Relaxed structures from a DFT study of gaseous SbOBr3; name: tribromooxoantimony

They can include metastable forms and fragments. An ion may have rearranged or come apart. Learned potentials proposed many of the starting structures.

The neutral form of SbOBr3 (3 Br, 1 O and 1 Sb atoms, singlet), relaxed in ωB97X-D3(BJ):
5
pbc="F F F"
Sb -0.187 -0.118 -0.167
O -1.391 -0.883 -1.243
Br 2.096 -0.091 -0.987
Br -0.579 2.216 0.368
Br 0.06 -1.123 2.028

The cation of SbOBr3 (3 Br, 1 O and 1 Sb atoms, charge +1, doublet), relaxed in ωB97X-D3(BJ):
5
pbc="F F F"
Sb -0.004 0.004 -0.023
O -1.027 -1.018 -1.299
Br 2.244 0.1 -0.766
Br -0.942 2.175 0.127
Br -0.271 -1.261 1.961

The anion of SbOBr3 (3 Br, 1 O and 1 Sb atoms, charge -1, doublet), relaxed in ωB97X-D3(BJ):
5
pbc="F F F"
Sb -0.211 -0.011 0.058
O -1.552 -0.762 -0.893
Br 1.934 -0.298 -1.305
Br -0.488 2.631 -0.017
Br 0.317 -1.56 2.157
